Relaxed point defects in MgHg2Cd2Se5 (I-4m2)

Each is one defect in a periodic cell, named by the atoms that it adds and removes. Nearby atoms may have rearranged, and its site needn't be the most stable one. Unless it was free, the lattice is the bulk crystal's, which may come from another functional.

One interstitial O atom (Cd20Hg20Mg10OSe50), relaxed in r2SCAN+rVV10:
101
Lattice="12.9217 -4.3072 0 -4.3072 -12.9217 0 2.1536 2.1536 -15.1669" pbc="T T T"
Mg 10.761 -15.069 -15.164
Mg 11.02 -6.465 -15.061
Mg 1.958 -2.161 -15.017
Se 6.476 -12.919 -13.804
Se 10.77 -12.915 -13.781
Se 10.757 -8.655 -13.755
Se 2.156 -8.639 -13.788
Se 6.454 -8.633 -13.78
Se 6.442 -4.304 -13.81
Se 10.76 -4.272 -13.758
Se 6.462 -0.012 -13.813
Se 2.162 -4.372 -13.737
Se 2.156 0.047 -13.735
Cd 4.316 -12.952 -12.279
Cd 8.587 -4.314 -12.267
Cd 8.614 -12.916 -12.24
Cd 0.003 -8.626 -12.248
Cd 4.303 -8.632 -12.24
Cd 8.597 -8.627 -12.235
Cd -0.008 -4.366 -12.233
Cd 4.325 -4.324 -12.229
Cd 12.909 -4.27 -12.223
Cd 4.329 0.001 -12.245
Se 8.613 -15.051 -10.687
Se 0.044 -10.773 -10.714
Se 4.326 -10.805 -10.741
Se 8.605 -10.775 -10.697
Se 0.008 -6.498 -10.685
Se 4.316 -6.484 -10.716
Se 8.607 -6.462 -10.724
Se 12.929 -6.473 -10.747
Se 4.307 -2.155 -10.726
Se 8.584 -2.165 -10.731
Hg -2.117 -10.752 -9.181
Hg 2.201 -10.8 -9.154
Hg 6.466 -6.498 -9.15
Hg 10.781 -6.478 -9.19
Hg 2.146 -2.187 -9.167
Hg 10.731 -2.165 -9.178
Hg 6.447 -10.77 -9.139
Hg 10.762 -10.782 -9.144
Hg 2.172 -6.451 -9.139
Hg 6.441 -2.118 -9.149
Se 2.164 -12.923 -7.559
Se 6.393 -12.944 -7.609
Se -2.146 -8.628 -7.588
Se 2.218 -8.635 -7.615
Se 6.441 -8.626 -7.577
Se 10.761 -8.616 -7.604
Se 2.177 -4.313 -7.58
Se 6.395 -4.303 -7.632
Se 10.775 -4.317 -7.619
Se 2.203 0.001 -7.641
Hg 8.567 -4.279 -6.153
Hg 8.561 -12.981 -6.12
Hg 0.059 -8.71 -6.108
Hg 12.972 -4.258 -6.12
Hg -0.003 -12.987 -6.012
Hg 4.295 -12.922 -5.953
Hg 4.305 -8.613 -5.969
Hg 8.613 -8.627 -6.035
Hg 4.31 -4.37 -5.978
Hg -0.016 -4.328 -6.048
Se 0.091 -6.53 -4.559
Se 0.066 -2.12 -4.558
Se 8.621 -15.085 -4.481
Se 0.012 -10.808 -4.479
Se 8.59 -10.826 -4.536
Se 8.552 -6.414 -4.546
Se 8.615 -2.196 -4.472
Se 4.362 -10.766 -4.417
Se 4.334 -6.485 -4.385
Se 4.289 -2.198 -4.434
Cd 10.827 -11.048 -3.15
Cd 10.791 -6.207 -3.162
Cd -2.144 -10.827 -2.956
Cd 2.167 -10.789 -2.952
Cd 6.469 -15.052 -2.95
Cd 6.529 -10.697 -2.871
Cd 2.146 -6.466 -2.893
Cd 6.517 -6.534 -2.858
Cd 2.131 -2.213 -2.903
Cd 6.467 -2.19 -2.939
Se 10.401 -8.63 -2.048
Se -2.169 -12.954 -1.402
Se 2.156 -12.944 -1.415
Se 6.48 -12.91 -1.409
Se -2.125 -8.672 -1.398
Se 2.178 -8.647 -1.395
Se 6.404 -4.328 -1.386
Se 10.751 -4.288 -1.394
Se 6.555 -8.623 -1.255
Se 1.965 -4.335 -1.335
O 10.833 -8.606 -0.245
Mg 0.001 -12.932 -0.026
Mg 4.314 -12.922 -0.026
Mg 8.622 -12.924 -0.013
Mg 0.035 -8.639 0.001
Mg 4.332 -8.631 0.001
Mg 4.207 -4.312 -0.037
Mg 8.57 -4.309 -0.014

One interstitial Cl atom (Cd10ClHg10Mg5Se25, charge -1), relaxed in r2SCAN+rVV10:
51
Lattice="8.6145 4.3072 0 4.3072 -8.6145 0 2.1536 2.1536 -15.1669" pbc="T T T"
Mg 6.631 2.13 -15.129
Mg 10.592 2.183 -15.13
Se 6.461 -4.304 -13.777
Se 10.641 -4.2 -13.77
Se 6.372 -0.156 -13.76
Se 10.897 -0.104 -13.775
Cl 8.613 2.153 -13.775
Se 10.853 4.469 -13.757
Cd 8.641 -0.071 -12.253
Cd 8.571 -4.27 -12.208
Cd 4.306 0.006 -12.185
Cd 12.966 -0.029 -12.207
Cd 8.591 4.365 -12.243
Se 4.248 -2.169 -10.673
Se 4.373 2.182 -10.672
Se 8.577 -2.153 -10.631
Se 12.94 -2.152 -10.641
Se 8.625 2.143 -10.579
Hg 6.528 -6.459 -9.162
Hg 10.76 -2.151 -9.141
Hg 6.382 -2.108 -9.135
Hg 6.515 2.144 -9.068
Hg 10.731 2.157 -9.054
Se 6.419 -4.295 -7.607
Se 10.78 -4.285 -7.559
Se 2.195 0.04 -7.563
Se 10.768 -0.028 -7.553
Se 6.433 -0.008 -7.514
Hg 8.578 -4.298 -6.102
Hg 4.302 -4.387 -6.015
Hg 8.614 0.004 -6
Hg 8.644 4.367 -6.048
Hg 4.296 -0.028 -5.938
Se 4.231 -2.221 -4.482
Se 8.653 -2.187 -4.509
Se 4.26 2.202 -4.512
Se 8.687 2.2 -4.515
Se 4.312 -6.475 -4.395
Cd 6.449 -2.215 -3.076
Cd 6.478 2.232 -3.097
Cd 6.491 -6.465 -2.889
Cd 2.138 -2.155 -2.859
Cd 10.739 -2.147 -2.898
Se 6.452 0.014 -1.756
Se 6.427 -4.276 -1.42
Se 10.807 -4.335 -1.427
Se 2.261 0.01 -1.363
Se 10.655 -0.013 -1.363
Mg 8.619 -4.308 -0.057
Mg 4.374 -8.564 -0.038
Mg 4.239 -4.352 -0.041

One interstitial Cl atom (Cd10ClHg10Mg5Se25, charge +1), relaxed in r2SCAN+rVV10:
51
Lattice="8.6145 4.3072 0 4.3072 -8.6145 0 2.1536 2.1536 -15.1669" pbc="T T T"
Mg 6.455 -2.111 -15.104
Mg 10.835 -2.214 -15.031
Mg 14.983 -2.14 -15.046
Mg 11.026 2.274 -14.801
Se 6.537 0.051 -13.761
Se 10.753 -4.379 -13.696
Se 6.45 -4.257 -13.713
Se 10.817 -0.009 -13.725
Se 10.869 4.453 -13.498
Cd 8.609 -4.26 -12.186
Cd 8.662 0.015 -12.202
Cd 12.954 0.039 -12.152
Cd 8.585 4.339 -12.154
Cd 4.472 0.182 -12.114
Se 4.324 -2.062 -10.702
Se 8.67 2.157 -10.673
Se 8.643 -2.105 -10.639
Se 12.876 -2.102 -10.643
Se 4.366 2.278 -10.558
Hg 6.443 -6.413 -9.167
Hg 6.454 -1.987 -9.175
Hg 6.576 2.182 -9.092
Hg 10.826 2.242 -9.138
Hg 10.753 -1.938 -9.048
Se 6.449 -4.189 -7.635
Se 10.886 -4.213 -7.626
Se 2.005 0.074 -7.576
Se 6.418 0.063 -7.504
Se 10.775 0.17 -7.442
Hg 8.685 -4.312 -6.271
Hg 4.395 -4.604 -6.137
Hg 4.154 0.15 -6.12
Hg 8.539 0.063 -5.962
Hg 8.553 4.341 -5.868
Se 8.837 -2.197 -4.596
Se 4.127 2.304 -4.551
Se 4.224 -1.945 -4.371
Se 8.554 2.159 -4.361
Se 4.298 -6.422 -4.307
Cd 6.281 2.136 -3.084
Cd 6.928 -2.687 -2.999
Cd 6.469 -6.577 -2.823
Cd 10.749 -2.181 -2.775
Cd 2.06 -2.102 -2.805
Se 5.382 -0.64 -2.675
Se 10.737 -4.402 -1.382
Se 10.765 0.021 -1.328
Se 6.512 -4.461 -1.233
Se 2.056 -0.012 -1.225
Cl 6.744 0.655 -0.568
Mg 4.385 -0.031 -0.094

One interstitial Cl atom (Cd10ClHg10Mg5Se25, atomic moments summing to 0.7 μB), relaxed in r2SCAN+rVV10:
51
Lattice="8.6145 4.3072 0 4.3072 -8.6145 0 2.1536 2.1536 -15.1669" pbc="T T T"
Mg 10.794 -2.172 -15.095
Mg 15.007 -2.159 -15.064
Mg 6.493 -2.115 -15.144
Mg 11.155 2.28 -14.72
Se 6.537 0.055 -13.791
Se 6.447 -4.26 -13.747
Se 10.697 -4.299 -13.697
Se 10.875 -0.027 -13.696
Se 10.993 4.505 -13.443
Cd 8.616 4.328 -12.256
Cd 8.568 -4.267 -12.176
Cd 8.673 0.043 -12.247
Cd 12.998 0.015 -12.117
Cd 4.573 0.188 -12.033
Se 12.938 -2.16 -10.664
Se 4.348 -2.08 -10.684
Se 8.579 -2.088 -10.688
Se 8.638 2.182 -10.711
Se 4.386 2.3 -10.52
Hg 10.752 -2.124 -9.186
Hg 10.8 2.189 -9.166
Hg 6.466 -6.502 -9.106
Hg 6.466 -2.096 -9.088
Hg 6.598 2.17 -9.031
Se 6.349 -4.284 -7.618
Se 10.82 -4.237 -7.573
Se 10.658 0.026 -7.628
Se 2.084 -0.013 -7.548
Se 6.424 0.025 -7.5
Hg 8.56 -4.23 -6.224
Hg 4.165 -4.402 -6.097
Hg 4.218 0.039 -5.985
Hg 8.572 0.071 -5.957
Hg 8.582 4.346 -5.919
Se 4.233 -2.235 -4.554
Se 4.161 2.305 -4.601
Se 8.742 -2.166 -4.52
Se 4.287 -6.424 -4.383
Se 8.624 2.177 -4.375
Cd 6.587 -2.496 -3.138
Cd 6.342 2.169 -3.082
Cd 6.468 -6.525 -2.891
Cd 2.193 -2.102 -2.856
Cd 10.772 -2.204 -2.82
Se 5.438 -0.266 -2.452
Se 10.745 -4.408 -1.372
Se 10.792 0.012 -1.353
Se 6.504 -4.361 -1.341
Se 2.037 0.011 -1.293
Mg 4.353 0.039 -0.065
Cl 6.797 0.627 -0.118

One interstitial N atom (Cd10Hg10Mg5NSe25, charge -3), loosely relaxed in r2SCAN+rVV10:
51
Lattice="8.6145 4.3072 0 4.3072 -8.6145 0 2.1536 2.1536 -15.1669" pbc="T T T"
Mg 6.921 2.108 -14.781
Mg 10.277 2.197 -14.801
Se 11.025 -0.138 -13.851
Se 6.458 -4.309 -13.772
Se 10.528 -4.166 -13.829
Se 6.255 -0.24 -13.78
Se 10.931 4.538 -13.762
N 8.609 2.138 -13.723
Cd 8.642 0.296 -12.597
Cd 8.581 3.947 -12.55
Cd 8.553 -4.182 -12.171
Cd 12.976 -0.108 -12.162
Cd 4.293 -0.002 -12.1
Se 12.927 -2.401 -10.837
Se 8.593 -1.913 -10.819
Se 4.238 -2.222 -10.617
Se 4.371 2.237 -10.63
Se 8.646 2.112 -10.492
Hg 10.771 -2.125 -9.359
Hg 6.396 -6.45 -9.273
Hg 6.507 -2.06 -9.238
Hg 6.545 2.193 -9.012
Hg 10.706 2.181 -8.946
Se 6.402 -4.274 -7.675
Se 10.746 -4.173 -7.567
Se 10.812 -0.108 -7.568
Se 6.428 -0.021 -7.486
Se 2.209 0.116 -7.525
Hg 8.534 -4.33 -6.131
Hg 8.609 4.382 -6.055
Hg 4.327 -4.401 -5.999
Hg 8.653 -0.02 -6.017
Hg 4.306 -0.045 -5.892
Se 8.635 -2.213 -4.503
Se 4.283 2.216 -4.485
Se 8.733 2.196 -4.53
Se 4.217 -2.244 -4.445
Se 4.328 -6.481 -4.345
Cd 6.532 2.187 -3.086
Cd 6.445 -2.164 -3.032
Cd 10.719 -2.107 -2.865
Cd 6.523 -6.509 -2.826
Cd 2.135 -2.155 -2.756
Se 6.42 0.028 -1.683
Se 10.855 -4.351 -1.457
Se 6.391 -4.265 -1.426
Se 2.384 0.007 -1.3
Se 10.514 -0.023 -1.318
Mg 4.147 -4.388 -0.078
Mg 8.632 -4.315 -0.103
Mg 0.141 0.071 -0.064

One interstitial N atom (Cd10Hg10Mg5NSe25, charge -1), loosely relaxed in r2SCAN+rVV10:
51
Lattice="8.6145 4.3072 0 4.3072 -8.6145 0 2.1536 2.1536 -15.1669" pbc="T T T"
Mg 6.46 -6.304 -15.083
Mg 10.749 -2.048 -15.072
Se 6.506 0.169 -13.82
Se 10.692 0.191 -13.825
Se 10.754 -4.183 -13.663
Se 6.428 -4.129 -13.724
Se 10.761 4.437 -13.729
Cd 4.356 0.088 -12.289
Cd 12.84 0.146 -12.266
Cd 8.573 -4.237 -12.186
Cd 8.598 0.063 -12.229
Cd 8.625 4.415 -12.188
Se 8.598 -2.071 -10.671
Se 4.325 -2.038 -10.685
Se 12.914 -2.012 -10.698
Se 4.296 2.199 -10.684
Se 8.667 2.226 -10.694
Hg 6.501 2.153 -9.182
Hg 6.443 -6.466 -9.113
Hg 6.467 -2.122 -9.072
Hg 10.766 -2.101 -9.124
Hg 10.812 2.241 -9.084
Se 6.478 -4.299 -7.558
Se 10.797 -4.3 -7.62
Se 10.626 0.052 -7.578
Se 2.158 0.051 -7.477
Se 6.429 0.058 -7.535
Hg 4.202 -4.428 -6.156
Hg 8.659 -4.576 -6.04
Hg 4.323 -0.06 -5.856
Hg 8.485 0.098 -5.852
Hg 8.551 4.245 -5.946
Se 8.852 -2.245 -4.647
Se 4.324 -2.343 -4.532
Se 4.382 -6.465 -4.439
Se 4.499 2.121 -4.308
Se 8.612 2.194 -4.261
Cd 6.774 -2.667 -3.161
Cd 6.554 -6.61 -2.929
Cd 10.84 -1.988 -2.917
Cd 2.297 -2.056 -2.848
Cd 6.624 2.219 -2.452
Se 5.69 -0.532 -2.282
Se 6.475 -4.487 -1.327
Se 10.753 -4.052 -1.272
Se 10.641 0.099 -1.324
Se 2.182 0.031 -1.221
N 6.477 0.639 -0.916
Mg 4.639 0.235 -0.058
Mg 8.267 0.221 -0.112
Mg 4.262 -4.15 -0.032

One interstitial N atom (Cd10Hg10Mg5NSe25, charge +1, atomic moments summing to 1.3 μB), loosely relaxed in r2SCAN+rVV10:
51
Lattice="8.6145 4.3072 0 4.3072 -8.6145 0 2.1536 2.1536 -15.1669" pbc="T T T"
Mg 6.35 -2.156 -15.1
Mg 10.765 -2.154 -15.085
Mg 2.262 2.165 -15.101
Mg 6.655 2.145 -14.947
Mg 10.566 2.161 -14.917
Se 6.46 -4.304 -13.72
Se 10.786 -4.278 -13.674
Se 6.468 -0.043 -13.676
Se 10.749 -0.039 -13.665
Se 10.749 4.361 -13.673
Cd 8.603 -4.305 -12.178
Cd 4.301 0.005 -12.158
Cd 12.936 -0.002 -12.171
Cd 8.607 -0.062 -12.122
Cd 8.61 4.364 -12.121
Se 4.281 -2.153 -10.65
Se 8.63 2.151 -10.676
Se 8.591 -2.196 -10.6
Se 12.925 -2.118 -10.605
Se 4.319 2.163 -10.648
Hg 6.489 -6.466 -9.099
Hg 6.412 -2.141 -9.094
Hg 10.757 -2.129 -9.094
Hg 6.489 2.153 -9.132
Hg 10.749 2.152 -9.086
Se 10.828 -4.313 -7.562
Se 6.398 -4.304 -7.543
Se 2.188 0.01 -7.537
Se 6.454 0.015 -7.535
Se 10.732 0.003 -7.521
Hg 8.619 -4.316 -6.166
Hg 4.255 -4.399 -5.987
Hg 4.335 -0.027 -5.976
Hg 8.575 0.029 -5.974
Hg 8.663 4.409 -6.013
Se 8.691 -2.203 -4.489
Se 4.225 2.198 -4.476
Se 4.215 -2.199 -4.43
Se 8.702 2.218 -4.448
Se 4.295 -6.465 -4.317
Cd 6.466 -2.699 -3.246
Cd 6.45 2.704 -3.246
Cd 6.472 -6.532 -2.812
Cd 2.14 -2.159 -2.766
Cd 10.733 -2.077 -2.808
Se 6.577 0 -2.258
Se 6.418 -4.356 -1.275
Se 10.805 -4.255 -1.274
Se 2.334 -0.018 -1.243
Se 10.578 0.016 -1.232
N 6.458 -0.001 -0.529

One interstitial N atom (Cd10Hg10Mg5NSe25, charge -2, atomic moments summing to 0.7 μB), loosely relaxed in r2SCAN+rVV10:
51
Lattice="8.6145 4.3072 0 4.3072 -8.6145 0 2.1536 2.1536 -15.1669" pbc="T T T"
Mg 6.905 2.137 -14.901
Mg 10.297 2.13 -14.901
Se 6.46 -4.311 -13.768
Se 10.608 -4.179 -13.818
Se 10.916 -0.136 -13.781
N 8.601 2.141 -13.772
Se 10.863 4.448 -13.787
Se 6.36 -0.156 -13.746
Cd 8.578 3.944 -12.464
Cd 8.646 0.321 -12.429
Cd 8.582 -4.203 -12.192
Cd 12.965 -0.095 -12.172
Cd 4.284 -0.001 -12.149
Se 12.931 -2.375 -10.83
Se 8.591 -1.955 -10.798
Se 4.241 -2.203 -10.651
Se 4.365 2.214 -10.664
Se 8.631 2.139 -10.431
Hg 6.409 -6.456 -9.269
Hg 10.778 -2.139 -9.339
Hg 6.489 -2.072 -9.231
Hg 6.474 2.149 -8.983
Hg 10.761 2.157 -8.935
Se 6.408 -4.285 -7.678
Se 10.753 -4.203 -7.583
Se 10.808 -0.112 -7.568
Se 6.424 -0.044 -7.478
Se 2.205 0.102 -7.543
Hg 8.541 -4.306 -6.134
Hg 8.612 4.382 -6.06
Hg 4.342 -4.389 -6.008
Hg 8.651 -0.013 -6.006
Hg 4.286 -0.048 -5.887
Se 8.645 -2.205 -4.5
Se 4.266 2.22 -4.507
Se 8.736 2.203 -4.532
Se 4.329 -6.474 -4.366
Se 4.207 -2.247 -4.445
Cd 6.443 -2.177 -3.051
Cd 6.516 2.246 -3.12
Cd 10.738 -2.076 -2.869
Cd 6.515 -6.515 -2.838
Cd 2.126 -2.16 -2.755
Se 6.442 0.054 -1.755
Se 6.401 -4.271 -1.426
Se 10.836 -4.317 -1.447
Se 2.36 0.004 -1.286
Se 10.556 -0.014 -1.276
Mg 8.622 -4.303 -0.096
Mg 0.109 0.049 -0.052
Mg 4.198 -4.355 -0.043

One interstitial N atom (Cd10Hg10Mg5NSe25, atomic moments summing to 0.7 μB), loosely relaxed in r2SCAN+rVV10:
51
Lattice="8.6145 4.3072 0 4.3072 -8.6145 0 2.1536 2.1536 -15.1669" pbc="T T T"
Mg 6.455 -2.155 -15.091
Mg 10.787 -2.151 -15.113
Mg 2.238 2.154 -15.137
Mg 6.623 2.15 -14.999
Mg 10.583 2.141 -14.97
Se 6.48 -4.322 -13.729
Se 10.748 -4.267 -13.69
Se 10.806 -0.055 -13.673
Se 6.453 -0.038 -13.673
Se 10.779 4.359 -13.698
Cd 8.603 -4.302 -12.163
Cd 4.3 0.005 -12.16
Cd 8.63 -0.035 -12.19
Cd 12.966 -0.014 -12.167
Cd 8.612 4.343 -12.2
Se 4.283 -2.158 -10.654
Se 8.617 2.155 -10.701
Se 8.574 -2.161 -10.626
Se 12.933 -2.154 -10.632
Se 4.319 2.16 -10.638
Hg 6.479 -6.476 -9.09
Hg 6.41 -2.099 -9.08
Hg 10.751 -2.14 -9.134
Hg 6.495 2.143 -9.117
Hg 10.733 2.147 -9.106
Se 6.393 -4.293 -7.572
Se 10.818 -4.304 -7.577
Se 10.719 -0.007 -7.554
Se 2.176 -0.006 -7.549
Se 6.458 0.027 -7.498
Hg 8.614 -4.279 -6.156
Hg 4.254 -4.385 -6.008
Hg 8.652 4.382 -6.002
Hg 4.314 -0.026 -5.94
Hg 8.611 0.025 -5.927
Se 8.651 -2.215 -4.483
Se 4.161 2.217 -4.515
Se 4.145 -2.214 -4.449
Se 8.646 2.229 -4.448
Se 4.252 -6.458 -4.347
Cd 6.381 -2.399 -3.143
Cd 6.351 2.417 -3.142
Cd 6.422 -6.481 -2.833
Cd 2.079 -2.2 -2.759
Cd 10.701 -2.089 -2.803
Se 6.966 0.013 -2.057
Se 6.46 -4.289 -1.332
Se 10.8 -4.312 -1.333
Se 2.297 -0.002 -1.295
Se 10.708 -0.007 -1.197
N 6.433 -0.019 -0.302

One interstitial Ni atom (Cd10Hg10Mg5NiSe25, charge +2, atomic moments summing to 1.7 μB), relaxed in r2SCAN+rVV10:
51
Lattice="8.6145 4.3072 0 4.3072 -8.6145 0 2.1536 2.1536 -15.1669" pbc="T T T"
Mg 6.479 -2.225 -15.156
Mg 10.786 2.088 -15.159
Se 10.797 -4.346 -13.814
Se 6.466 -0.052 -13.806
Se 10.777 4.263 -13.798
Se 6.447 -4.38 -13.733
Se 10.822 -0.069 -13.746
Cd 8.656 -4.409 -12.316
Cd 4.316 -0.124 -12.307
Cd 8.618 -0.092 -12.322
Cd 8.629 4.182 -12.302
Cd 12.934 -0.057 -12.191
Se 8.573 -2.243 -10.781
Se 8.615 2.045 -10.764
Se 4.414 2.058 -10.784
Se 4.304 -2.215 -10.691
Se 12.945 -2.341 -10.594
Hg 6.727 -6.293 -9.203
Hg 6.458 -2.032 -9.202
Hg 10.546 -1.898 -9.184
Hg 6.517 2.268 -9.187
Hg 10.734 2.255 -9.224
Ni 12.934 -3.263 -8.371
Se 6.564 -4.213 -7.631
Se 10.895 -4.213 -7.623
Se 2.044 0.074 -7.62
Se 6.429 0.079 -7.643
Se 10.799 0.119 -7.582
Hg 4.393 -4.411 -6.14
Hg 8.59 -0.059 -6.124
Hg 8.473 -4.26 -5.825
Hg 4.564 -0.105 -5.826
Hg 8.628 4.263 -5.691
Se 4.285 -2.278 -4.49
Se 4.346 2.132 -4.486
Se 4.344 -6.397 -4.418
Se 8.642 -2.09 -4.437
Se 8.627 2.031 -4.445
Cd 6.521 -6.476 -2.893
Cd 2.163 -2.183 -2.898
Cd 6.434 -2.189 -2.931
Cd 10.792 -2.15 -2.886
Cd 6.483 2.123 -2.89
Se 6.481 -4.326 -1.387
Se 10.794 -4.325 -1.415
Se 2.172 -0.022 -1.406
Se 6.485 -0.049 -1.404
Se 10.787 -0.017 -1.37
Mg 8.648 -4.338 -0.02
Mg 4.33 -0.05 -0.024
Mg 8.632 4.269 -0.014

One interstitial Ni atom (Cd10Hg10Mg5NiSe25, charge +4, atomic moments summing to 1.7 μB), loosely relaxed in r2SCAN+rVV10:
51
Lattice="8.6145 4.3072 0 4.3072 -8.6145 0 2.1536 2.1536 -15.1669" pbc="T T T"
Mg 6.492 -2.149 -15.143
Se 6.453 -4.332 -13.761
Se 10.759 -4.282 -13.843
Se 6.47 0.037 -13.765
Se 10.771 4.315 -13.843
Se 10.772 0.014 -13.719
Cd 8.613 4.338 -12.414
Cd 8.64 -4.26 -12.327
Cd 4.283 -0.05 -12.336
Cd 12.936 -0.091 -12.265
Cd 8.606 0.088 -12.278
Se 4.306 -2.2 -10.786
Se 8.586 -2.098 -10.79
Se 4.309 2.152 -10.837
Se 8.588 2.325 -10.571
Se 12.933 -2.32 -10.53
Hg 6.451 -2.164 -9.273
Ni 8.61 4.29 -9.157
Hg 6.718 -6.462 -9.099
Hg 10.523 -2.087 -9.113
Hg 10.962 1.977 -9.142
Hg 6.226 2.135 -9.109
Se 6.529 -4.28 -7.669
Se 11.066 -4.302 -7.666
Se 1.869 -0.04 -7.698
Se 6.339 -0.043 -7.666
Se 10.724 -0.026 -7.526
Hg 4.375 -4.302 -6.161
Hg 8.457 0.003 -6.132
Hg 8.341 -4.208 -5.799
Hg 4.546 -0.07 -5.754
Hg 8.673 4.297 -5.481
Se 4.277 -2.263 -4.471
Se 8.653 -2.053 -4.46
Se 4.342 2.18 -4.498
Se 4.355 -6.317 -4.445
Se 8.603 2.005 -4.416
Cd 6.517 -6.434 -2.893
Cd 2.152 -2.195 -2.871
Cd 6.46 -2.151 -2.934
Cd 10.808 -2.114 -2.899
Cd 6.448 2.169 -2.855
Se 2.166 0.003 -1.454
Se 6.469 -4.282 -1.407
Se 10.772 -4.268 -1.418
Se 6.461 -0.017 -1.414
Se 10.797 -0.007 -1.351
Mg 4.328 -8.594 -0.055
Mg 8.617 -4.256 -0.027
Mg 4.305 0.004 -0.043
Mg 8.616 -0.02 -0.025

One interstitial Ni atom (Cd10Hg10Mg5NiSe25), loosely relaxed in r2SCAN+rVV10:
51
Lattice="8.6145 4.3072 0 4.3072 -8.6145 0 2.1536 2.1536 -15.1669" pbc="T T T"
Mg 10.791 -2.119 -15.152
Mg 10.729 2.177 -15.152
Mg 6.479 2.142 -15.143
Se 6.477 -4.274 -13.802
Se 10.757 -4.292 -13.785
Se 10.768 0.027 -13.753
Se 10.768 4.364 -13.831
Se 6.466 -0.002 -13.726
Cd 4.266 -0.012 -12.257
Cd 12.944 0.072 -12.262
Cd 8.628 4.433 -12.29
Cd 8.611 -4.307 -12.239
Cd 8.629 -0.139 -12.209
Se 8.697 2.194 -10.903
Se 4.378 -2.125 -10.676
Se 12.919 -2.068 -10.742
Se 4.104 2.139 -10.729
Se 8.652 -2.216 -10.622
Hg 6.294 2.089 -9.41
Hg 10.857 1.962 -9.191
Hg 10.834 -2.232 -9.08
Hg 6.321 -6.464 -8.998
Hg 6.503 -2.146 -9.032
Ni 8.513 3.116 -8.809
Se 1.736 -0.062 -7.592
Se 6.345 0.055 -7.597
Se 6.591 -4.311 -7.512
Se 11.182 -4.349 -7.533
Se 10.799 -0.075 -7.514
Hg 4.052 -0.116 -6.239
Hg 8.908 -4.471 -6.114
Hg 8.525 0.046 -6.11
Hg 4.39 -4.266 -6.044
Hg 8.634 4.468 -5.438
Se 8.645 -2.196 -4.607
Se 4.3 -2.116 -4.474
Se 4.309 2.042 -4.533
Se 8.619 2.081 -4.371
Se 4.334 -6.209 -4.206
Cd 6.523 -2.135 -3.037
Cd 6.605 -6.386 -2.852
Cd 2.198 -2.165 -2.892
Cd 10.64 -2.096 -2.905
Cd 6.401 2.124 -2.922
Se 10.755 -4.296 -1.424
Se 6.498 -4.212 -1.373
Se 2.191 0.021 -1.392
Se 6.452 -0.035 -1.4
Se 10.746 0.019 -1.327
Mg 4.314 -8.562 -0.058
Mg 4.326 -4.274 -0.013

One interstitial Ni atom (Cd10Hg10Mg5NiSe25, charge +1, atomic moments summing to 0.9 μB), relaxed in r2SCAN+rVV10:
51
Lattice="8.6145 4.3072 0 4.3072 -8.6145 0 2.1536 2.1536 -15.1669" pbc="T T T"
Mg 6.511 -2.22 -15.143
Se 10.779 -4.351 -13.821
Se 6.466 -0.059 -13.772
Se 10.799 -0.045 -13.765
Se 10.8 4.269 -13.806
Se 6.473 -4.369 -13.739
Cd 8.658 -4.388 -12.267
Cd 4.317 -0.091 -12.254
Cd 8.629 -0.086 -12.274
Cd 8.632 4.155 -12.324
Cd 12.928 0.053 -12.227
Se 12.941 -2.255 -10.806
Se 8.575 -2.232 -10.727
Se 4.446 2.085 -10.727
Se 8.627 2.056 -10.744
Se 4.243 -2.173 -10.64
Hg 6.667 -6.328 -9.24
Hg 6.418 -2.054 -9.159
Hg 10.638 -1.95 -9.196
Hg 6.557 2.309 -9.092
Hg 10.685 2.364 -9.088
Ni 12.956 -3.264 -8.739
Se 6.593 -4.242 -7.624
Se 6.39 0.071 -7.61
Se 10.784 0.109 -7.593
Se 11.061 -4.216 -7.531
Se 1.917 0.129 -7.501
Hg 4.397 -4.478 -6.19
Hg 8.579 -0.094 -6.147
Hg 8.698 -4.237 -6.017
Hg 4.357 -0.053 -5.914
Hg 8.638 4.152 -5.491
Se 4.281 -2.277 -4.557
Se 8.643 -2.14 -4.452
Se 4.34 2.18 -4.521
Se 4.337 -6.41 -4.394
Se 8.624 1.889 -4.32
Cd 6.418 -2.193 -2.995
Cd 6.538 -6.45 -2.916
Cd 2.232 -2.221 -2.888
Cd 10.772 -2.15 -2.89
Cd 6.416 2.082 -2.872
Se 6.491 -4.306 -1.396
Se 10.791 -4.34 -1.413
Se 6.454 -0.091 -1.387
Se 2.173 -0.022 -1.431
Se 10.809 -0.04 -1.332
Mg 8.649 -4.33 -0.015
Mg 4.301 -0.067 -0.009
Mg 8.621 -0.051 -0.01
Mg 0.022 -0.033 -0.023

One interstitial Ni atom (Cd10Hg10Mg5NiSe25, charge +3, atomic moments summing to 2.5 μB), relaxed in r2SCAN+rVV10:
51
Lattice="8.6145 4.3072 0 4.3072 -8.6145 0 2.1536 2.1536 -15.1669" pbc="T T T"
Mg 6.483 -2.226 -15.152
Mg 10.797 2.092 -15.155
Se 10.799 -4.346 -13.812
Se 6.462 -0.046 -13.805
Se 10.778 4.27 -13.795
Se 6.444 -4.378 -13.728
Se 10.83 -0.066 -13.746
Cd 8.658 -4.396 -12.326
Cd 4.315 -0.096 -12.309
Cd 8.624 -0.083 -12.341
Cd 8.632 4.194 -12.306
Cd 12.937 -0.044 -12.189
Se 8.561 -2.227 -10.781
Se 8.619 2.049 -10.767
Se 4.406 2.085 -10.767
Se 4.291 -2.189 -10.693
Se 12.927 -2.334 -10.594
Hg 6.703 -6.327 -9.216
Hg 6.445 -2.087 -9.22
Hg 10.527 -1.951 -9.178
Hg 6.528 2.2 -9.2
Hg 10.73 2.177 -9.221
Ni 12.931 -3.281 -8.38
Se 10.908 -4.259 -7.63
Se 6.526 -4.242 -7.627
Se 2.033 0.041 -7.635
Se 6.445 0.035 -7.637
Se 10.798 0.074 -7.566
Hg 4.378 -4.341 -6.078
Hg 8.595 -0.042 -6.091
Hg 8.467 -4.253 -5.876
Hg 4.567 -0.054 -5.842
Hg 8.643 4.274 -5.702
Se 4.295 -2.219 -4.471
Se 4.341 2.163 -4.486
Se 4.343 -6.391 -4.425
Se 8.652 -2.104 -4.447
Se 8.633 2.051 -4.436
Cd 6.51 -6.465 -2.891
Cd 2.165 -2.179 -2.877
Cd 6.46 -2.185 -2.918
Cd 10.797 -2.148 -2.886
Cd 6.48 2.127 -2.887
Se 6.486 -4.32 -1.387
Se 10.798 -4.32 -1.423
Se 2.175 -0.007 -1.41
Se 6.497 -0.038 -1.406
Se 10.795 -0.016 -1.374
Mg 8.655 -4.34 -0.02
Mg 4.337 -0.047 -0.029
Mg 8.633 4.27 -0.013
